Relaxed surfaces of TaAgNaLiS4 (I222)

Miller indices refer to the conventional cell with roughly a = 6.2 Å, b = 6.3 Å, c = 8.6 Å. A slab's termination, or an adsorbate's site, needn't be the most stable one. Unless it was free, the lattice is the bulk crystal's, which may come from another functional.

A (001) slab (3 Ag, 3 Li, 3 Na, 12 S and 3 Ta atoms), relaxed in r2SCAN+rVV10:
24
Lattice="6.277 0 0 0 6.3648 0 0 0 25.8192" pbc="T T F"
S 4.949 1.426 7.407
S 1.328 4.939 7.407
Ta 0 0 8.614
Ag 3.139 0 8.636
Li 0 3.182 8.66
Na 3.139 3.182 9.003
S 1.286 1.373 9.915
S 4.991 4.991 9.915
S 4.442 1.787 11.653
S 1.835 4.578 11.653
Na 0 0 12.91
Li 3.139 0 12.91
Ag 0 3.182 12.91
Ta 3.139 3.182 12.91
S 1.835 1.787 14.166
S 4.442 4.578 14.166
S 4.991 1.373 15.904
S 1.286 4.991 15.904
Na 3.139 3.182 16.816
Ta 0 0 17.206
Ag 3.139 0 17.183
Li 0 3.182 17.159
S 1.328 1.426 18.413
S 4.949 4.939 18.413

A (001) slab (5 Ag, 5 Li, 5 Na, 20 S and 5 Ta atoms), relaxed in r2SCAN+rVV10 with the first 12 atoms held:
40
Lattice="6.277 0 0 0 6.3648 0 0 0 34.2344" pbc="T T F"
S 1.833 1.783 14.162
S 4.444 4.582 14.162
S 4.971 1.399 15.865
S 1.306 4.965 15.865
Ta 0 0 17.117
Ag 3.139 0 17.117
Li 0 3.182 17.117
Na 3.139 3.182 17.117
S 1.306 1.399 18.369
S 4.971 4.965 18.369
S 4.444 1.783 20.073
S 1.833 4.582 20.073
S 4.948 1.427 7.401
S 1.329 4.938 7.401
Ta 0 0 8.606
Ag 3.139 0 8.629
Li 0 3.182 8.657
Na 3.139 3.182 9.017
S 1.284 1.37 9.912
S 4.993 4.994 9.912
S 4.437 1.793 11.647
S 1.84 4.572 11.647
Na 0 0 12.822
Li 3.139 0 12.897
Ag 0 3.182 12.905
Ta 3.139 3.182 12.917
Li 3.139 0 21.338
Ag 0 3.182 21.33
Ta 3.139 3.182 21.318
Na 0 0 21.413
S 1.84 1.793 22.587
S 4.437 4.572 22.587
S 4.993 1.37 24.323
S 1.284 4.994 24.323
Na 3.139 3.182 25.217
Ta 0 0 25.628
Ag 3.139 0 25.606
Li 0 3.182 25.578
S 1.329 1.427 26.833
S 4.948 4.938 26.833
